Relaxed structures from a DFT study of interstitial H in amorphous In-Ga-Zn oxide (In:Ga:Zn = 5:1:3)

They can include metastable forms and reference structures, such as a clean host or a free molecule. Learned potentials proposed many of the starting structures, and made any amorphous part.

A periodic cell (Ga8HIn40O96Zn24, charge -1), relaxed in r2SCAN:
169
Lattice="12.8931 0 0 0 12.8931 0 0 0 12.8931" pbc="T T T"
O 3.898 4.046 0.106
In 9.799 8.468 0.063
In 6.018 10.192 0.085
In 6.371 6.844 0.306
O 11.442 1.425 0.39
O 1.441 2.64 0.498
O 4.926 11.939 0.47
Zn 2.797 5.595 0.554
Zn 0.234 4.159 0.69
O 8.808 12.612 0.653
O 4.247 6.905 0.8
O 1.977 12.286 0.783
O 6.052 1.996 1.035
O 0.142 9.159 1.087
Zn 8.037 1.513 1.162
O 8.237 7.29 1.157
O 6.954 4.883 1.278
O 1.061 5.779 1.312
In 3.329 2.329 1.408
O 9.467 2.956 1.44
In 9.134 5.101 1.416
O 7.332 10.087 1.692
Zn 0.904 7.59 1.843
O 4.642 9.586 1.754
O 10.016 9.431 2.022
O 10.565 6.483 2.076
In 3.774 11.736 2.199
In 8.905 11.337 2.271
Ga 4.211 7.876 2.432
In 11.101 1.883 2.495
O 12.193 3.816 2.47
Zn 11.861 9.527 2.578
O 3.889 0.879 2.788
O 2.665 3.647 2.899
O 2.462 7.89 2.956
O 7.464 1.017 3.067
In 9.113 7.702 3.144
O 0.139 1.212 3.216
Zn 5.648 1.565 3.162
O 5.356 6.599 3.184
O 10.065 0.052 3.281
In 6.629 4.999 3.347
In 12.006 5.781 3.368
In 6.263 9.798 3.43
O 8.649 5.369 3.546
O 12.55 7.836 3.493
In 0.877 3.161 3.734
O 2.361 11.244 3.747
O 5.464 3.407 3.948
O 5.299 11.597 3.895
O 12.019 10.749 4.141
Zn 3.74 4.368 4.228
O 8.297 10.873 4.235
Ga 8.716 1.411 4.304
O 7.365 8.186 4.331
O 4.593 8.763 4.288
Zn 2.757 9.441 4.33
O 10.276 2.451 4.431
In 0.529 12.409 4.367
O 0.887 5.337 4.547
Zn 2.036 6.851 4.574
Ga 5.364 7.199 5.045
O 10.125 8.228 5.018
In 10.251 11.867 5.129
In 9.378 4.235 5.16
Zn 6.788 12.188 5.177
O 11.18 5.256 5.262
O 3.725 6.104 5.304
In 3.736 12.174 5.272
In 12.23 8.757 5.363
O 7.82 2.855 5.469
O 6.485 5.588 5.471
O 1.509 8.509 5.525
O 8.465 0.229 5.723
O 1.978 0.282 5.718
O 5.236 0.694 5.74
O 0.713 2.995 5.839
In 8.37 9.344 5.841
O 11.944 0.006 5.991
O 3.663 3.514 6.083
In 5.884 3.486 6.117
Zn 2.386 2.054 6.449
Zn 10.182 6.788 6.437
O 3.609 10.394 6.498
O 6.713 10.546 6.519
In 0.125 5.198 6.562
In 11.994 2.028 6.668
O 5.618 7.931 6.795
O 9.577 10.806 6.799
Ga 3.552 5.198 6.949
O 12.578 10.097 6.944
O 9.031 5.237 7.027
O 12.057 7.128 7.013
Zn 8.183 1.639 7.079
In 7.145 6.429 7.298
In 1.748 9.572 7.279
Ga 5.195 9.727 7.272
O 8.678 7.95 7.429
O 10.094 2.178 7.489
Ga 5.058 0.92 7.589
O 1.948 5.644 7.64
O 5.251 4.991 7.704
Zn 12.732 12.066 7.663
O 6.318 2.265 7.843
Zn 10.888 10.188 7.987
Zn 7.642 11.697 8.017
O 3.349 1.44 8.076
O 12.121 3.996 8.068
O 5.696 12.256 8.191
O 0.126 1.224 8.382
In 9.977 4.031 8.592
O 1.483 11.324 8.551
O 8.316 0.589 8.741
Zn 11.668 7.306 8.891
O 2.136 8.406 8.934
O 11.362 11.791 9.133
In 2 0.359 9.2
In 10.369 0.704 9.212
O 4.871 9.722 9.157
O 6.958 6.835 9.346
O 10.774 8.935 9.414
O 7.989 3.984 9.504
In 8.663 8.612 9.465
O 7.978 10.536 9.537
O 10.346 5.825 9.737
In 2.093 6.315 9.714
In 5.55 4.976 9.758
In 0.081 3.096 9.877
Zn 5.364 8.008 9.94
Zn 5.316 11.619 9.922
In 7.116 1.974 9.969
O 4.146 6.465 10.028
O 1.923 4.174 10.147
In 2.507 10.072 10.079
O 10.838 2.553 10.165
O 12.886 6.573 10.2
O 3.382 12.036 10.323
O 5.278 3.083 10.654
In 8.387 5.739 10.722
Zn 11.508 10.505 10.703
O 1.316 1.531 10.831
O 6.447 0.08 10.93
O 0.375 9.608 11.037
O 9.555 0.15 11.126
In 3.067 2.928 11.304
O 8.633 7.749 11.342
Ga 11.363 5.722 11.36
H 8.957 0.874 11.455
In 8.107 11.414 11.487
O 6.509 5.415 11.643
Ga 0.29 7.85 11.612
O 12.203 4.122 11.83
O 8.102 2.309 11.917
O 1.999 7.161 11.86
O 5.571 8.387 11.911
O 10.037 10.405 12.038
O 2.926 10.01 12.133
In 10.213 2.88 12.214
O 9.709 4.997 12.249
O 12.449 12.01 12.218
Zn 3.344 12.276 12.212
O 11.529 7.333 12.298
Zn 3.605 8.184 12.317
O 3.76 1.327 12.414
Zn 5.666 0.671 12.575
In 6.082 3.63 12.679
In 0.568 0.886 12.787
Zn 10.627 12.439 12.76
In 0.983 10.604 12.882

A periodic cell (Ga8HIn40O96Zn24, charge -1), relaxed in HSE06:
169
Lattice="12.8931 0 0 0 12.8931 0 0 0 12.8931" pbc="T T T"
In 9.786 8.468 0.04
In 0.948 10.617 0.032
O 3.811 4.055 0.119
In 6.058 10.231 0.078
In 6.393 6.884 0.276
O 11.441 1.417 0.395
O 1.38 2.625 0.502
Zn 2.762 5.683 0.465
O 4.913 11.944 0.465
Zn 0.209 4.167 0.714
O 8.831 12.592 0.673
O 4.276 6.915 0.802
O 1.936 12.308 0.785
O 6.117 2.04 0.955
Zn 8.079 1.526 1.09
O 8.253 7.296 1.126
O 0.142 9.156 1.107
O 6.925 4.928 1.286
O 1.045 5.794 1.281
In 3.222 2.319 1.414
O 9.493 2.981 1.408
In 9.117 5.095 1.409
O 4.641 9.586 1.747
O 7.322 10.071 1.701
Zn 0.889 7.582 1.883
O 10.011 9.428 2.017
O 10.544 6.458 2.103
In 3.817 11.743 2.215
In 8.883 11.329 2.276
Ga 4.22 7.879 2.435
In 11.091 1.887 2.488
O 12.182 3.829 2.498
Zn 11.849 9.522 2.595
O 3.934 0.898 2.72
O 2.627 3.595 2.948
O 7.478 1.053 3.02
O 2.471 7.877 2.961
Zn 5.676 1.631 3.07
In 9.123 7.712 3.127
O 0.115 1.222 3.241
O 5.33 6.6 3.22
O 10.07 0.036 3.276
In 6.621 5.035 3.357
In 11.969 5.779 3.407
In 6.27 9.789 3.435
O 8.633 5.349 3.541
O 12.542 7.825 3.517
O 2.385 11.256 3.733
In 0.832 3.167 3.768
O 5.48 3.431 3.946
O 5.289 11.579 3.896
O 12.059 10.764 4.137
Zn 3.738 4.332 4.237
O 8.239 10.886 4.219
Ga 8.697 1.41 4.285
O 7.409 8.198 4.307
O 4.598 8.766 4.289
Zn 2.749 9.44 4.295
O 10.228 2.466 4.378
In 0.554 12.421 4.358
O 0.856 5.344 4.57
Zn 2.022 6.851 4.587
O 10.147 8.208 5.006
Ga 5.308 7.185 5.068
In 10.294 11.907 5.108
In 9.358 4.228 5.156
Zn 6.801 12.175 5.182
O 11.164 5.225 5.281
O 3.698 6.082 5.321
In 3.756 12.143 5.291
In 12.238 8.767 5.376
O 7.81 2.855 5.485
O 6.47 5.593 5.488
O 1.522 8.523 5.524
O 8.487 0.234 5.706
O 2.008 0.27 5.693
O 5.243 0.649 5.76
In 8.397 9.353 5.816
O 0.711 2.992 5.856
O 11.977 0.026 5.989
O 3.678 3.494 6.09
In 5.893 3.499 6.13
Zn 10.183 6.777 6.426
Zn 2.39 2.034 6.456
O 3.636 10.388 6.516
O 6.753 10.547 6.548
In 0.118 5.194 6.578
In 12.027 2.02 6.721
O 9.691 10.746 6.682
O 5.625 7.931 6.784
O 12.632 10.087 6.944
Ga 3.54 5.168 6.958
O 9.028 5.228 7.029
O 12.058 7.113 7.015
Zn 8.192 1.636 7.071
In 7.153 6.445 7.286
In 1.791 9.572 7.279
Ga 5.229 9.727 7.285
O 8.669 7.958 7.423
O 10.119 2.163 7.5
Ga 5.064 0.927 7.593
O 5.232 4.977 7.713
O 1.945 5.629 7.657
Zn 12.754 12.068 7.654
O 6.314 2.27 7.85
Zn 10.924 10.192 7.967
O 3.357 1.432 8.087
O 12.13 3.988 8.077
Zn 7.559 11.714 8.079
O 5.643 12.246 8.203
O 0.205 1.235 8.374
In 9.991 4.016 8.59
O 1.493 11.328 8.552
O 8.3 0.599 8.735
Zn 11.689 7.292 8.899
O 2.147 8.431 8.951
O 11.373 11.806 9.105
In 2.021 0.356 9.205
In 10.332 0.681 9.229
O 4.956 9.71 9.151
O 6.947 6.776 9.331
In 8.702 8.616 9.446
O 10.796 8.932 9.386
O 8.036 3.951 9.526
O 8.088 10.546 9.51
O 10.36 5.804 9.737
In 2.096 6.322 9.717
In 5.547 4.99 9.753
In 0.091 3.082 9.876
Zn 5.363 8 9.95
Zn 5.256 11.617 9.936
In 7.13 1.98 9.999
O 4.136 6.457 10.03
In 2.374 10.086 10.129
O 10.889 2.51 10.155
O 1.91 4.174 10.166
O 0.013 6.583 10.221
O 3.333 12.01 10.354
O 5.278 3.123 10.687
In 8.387 5.72 10.708
Zn 11.489 10.505 10.69
O 1.323 1.526 10.831
O 6.402 0.117 10.896
O 9.546 0.09 11.113
O 0.353 9.599 11.069
In 3.054 2.926 11.299
O 8.644 7.731 11.298
H 8.98 0.865 11.445
Ga 11.346 5.72 11.37
In 8.1 11.394 11.466
O 6.509 5.426 11.647
Ga 0.291 7.838 11.643
O 12.183 4.125 11.836
O 8.252 2.175 11.859
O 2.02 7.183 11.874
O 5.575 8.415 11.921
O 10.033 10.37 12.025
In 10.247 2.883 12.196
O 9.692 4.996 12.244
O 2.866 10.028 12.156
O 12.439 12.001 12.209
Zn 3.318 12.287 12.242
O 11.52 7.329 12.302
O 3.736 1.353 12.428
Zn 3.62 8.25 12.369
Zn 5.642 0.689 12.557
In 5.928 3.729 12.733
Zn 10.614 12.433 12.749
In 0.541 0.878 12.763

A periodic cell (Ga8In40O96Zn24), relaxed in r2SCAN:
168
Lattice="12.8931 0 0 0 12.8931 0 0 0 12.8931" pbc="T T T"
O 3.885 4.046 0.021
In 1.06 10.54 0.003
In 9.791 8.429 0.059
In 5.675 10.231 0.128
In 6.382 6.821 0.309
O 11.469 1.385 0.386
O 1.444 2.589 0.535
Zn 2.73 5.584 0.497
O 4.74 11.995 0.65
O 8.797 12.561 0.593
Zn 0.228 4.123 0.661
O 4.255 6.874 0.711
O 1.954 12.278 0.797
O 6.007 1.96 1.075
O 8.242 7.245 1.134
O 0.098 9.157 1.077
O 6.975 4.806 1.211
Zn 7.95 1.383 1.261
In 3.361 2.366 1.341
O 9.361 2.787 1.298
In 9.163 4.973 1.334
O 1.022 5.743 1.372
O 7.217 10.138 1.512
Zn 0.869 7.581 1.81
O 4.534 9.565 1.818
O 10.555 6.394 2.008
O 9.947 9.394 2.021
In 8.821 11.276 2.238
In 3.624 11.838 2.333
In 11.096 1.838 2.432
O 12.174 3.763 2.427
Ga 4.181 7.813 2.357
Zn 11.808 9.525 2.562
O 3.787 0.983 2.84
O 2.671 3.684 2.842
O 2.447 7.827 2.915
O 7.371 0.878 3.114
Zn 5.595 1.561 3.118
O 5.425 6.619 3.079
In 9.091 7.59 3.128
O 0.12 1.18 3.221
O 10.008 12.852 3.213
In 6.628 4.96 3.267
In 12.037 5.745 3.295
In 6.193 9.822 3.341
O 8.651 5.299 3.475
O 12.499 7.823 3.454
In 0.892 3.126 3.673
O 2.281 11.199 3.828
O 5.478 3.388 3.934
O 5.187 11.604 3.929
O 12.008 10.741 4.117
Zn 3.739 4.328 4.202
Zn 2.733 9.367 4.25
O 8.028 10.842 4.178
Ga 8.671 1.376 4.271
O 10.21 2.417 4.275
O 7.313 8.181 4.303
O 4.581 8.747 4.289
In 0.53 12.405 4.388
O 0.897 5.31 4.512
Zn 2.068 6.802 4.552
Ga 5.454 7.215 4.957
O 10.07 8.185 4.965
In 9.405 4.197 5.115
In 10.312 11.897 5.084
O 11.197 5.217 5.204
O 3.79 6.084 5.229
Zn 6.774 12.17 5.197
In 12.206 8.738 5.323
O 7.837 2.828 5.41
O 6.529 5.592 5.429
In 3.699 12.075 5.396
O 1.506 8.463 5.486
O 8.513 0.193 5.7
O 1.983 0.268 5.765
O 0.77 2.973 5.801
In 8.308 9.362 5.811
O 11.97 0.022 5.983
O 5.254 0.408 6.041
O 3.723 3.508 6.08
In 5.943 3.576 6.079
Zn 2.439 2.054 6.42
Zn 10.169 6.781 6.371
In 0.137 5.215 6.513
O 3.633 10.341 6.6
O 9.695 10.689 6.612
In 12.076 2.042 6.698
O 5.709 7.942 6.73
O 6.726 10.704 6.78
Ga 3.569 5.222 6.888
O 12.609 10.064 6.904
Zn 8.28 1.626 7.03
O 9.039 5.255 6.971
O 12.032 7.126 6.963
In 7.178 6.43 7.292
In 1.747 9.51 7.251
Ga 5.233 9.654 7.262
O 10.143 2.252 7.396
O 8.661 8 7.436
O 1.976 5.718 7.564
Zn 12.715 12.005 7.63
O 6.367 2.35 7.718
O 5.233 5.098 7.72
Ga 5.045 1.018 7.755
Zn 10.887 10.143 7.934
O 12.198 4.01 8.042
O 3.298 1.466 8.125
Zn 7.553 11.835 8.227
O 12.886 1.161 8.466
In 10.033 4.062 8.545
O 1.47 11.311 8.529
O 8.461 0.646 8.76
Zn 11.645 7.286 8.852
O 2.194 8.412 8.921
O 5.927 0.083 9.05
O 4.982 9.757 9.128
O 11.344 11.724 9.086
In 1.934 0.347 9.207
In 10.549 0.753 9.24
O 6.947 6.842 9.339
O 8.067 4 9.446
O 10.802 8.938 9.401
In 8.707 8.646 9.47
O 8.08 10.602 9.634
O 10.351 5.843 9.716
In 2.086 6.333 9.66
In 7.099 2.083 9.762
In 5.444 5.128 9.785
In 0.12 3.215 9.92
O 2.041 4.195 10.013
Zn 5.5 8.102 9.965
Zn 5.25 11.482 10.014
O 10.857 2.683 10.135
O 0.014 6.591 10.107
In 2.383 10.072 10.104
O 4.117 6.67 10.207
O 3.309 12.002 10.363
O 5.241 3.161 10.497
In 8.39 5.713 10.699
Zn 11.564 10.511 10.677
O 1.351 1.587 10.817
O 0.394 9.546 11.056
O 9.84 0.377 11.186
In 3.144 2.92 11.178
O 8.645 7.729 11.321
Ga 11.314 5.62 11.358
In 8.468 11.682 11.409
O 6.504 5.417 11.622
Ga 0.248 7.765 11.581
O 6.39 11.825 11.623
O 7.665 2.206 11.798
O 12.42 4.221 11.751
O 1.928 7.043 11.898
O 5.679 8.467 11.921
O 10.083 10.399 12.049
In 9.878 2.47 12.051
Zn 3.635 7.983 12.074
O 3.007 9.882 12.109
O 9.7 4.768 12.162
O 12.552 11.959 12.151
Zn 3.305 12.372 12.233
O 3.904 1.35 12.313
O 11.485 7.262 12.257
In 6.079 3.559 12.597
Zn 5.751 0.533 12.664
In 0.575 0.877 12.754
Zn 10.749 12.436 12.77
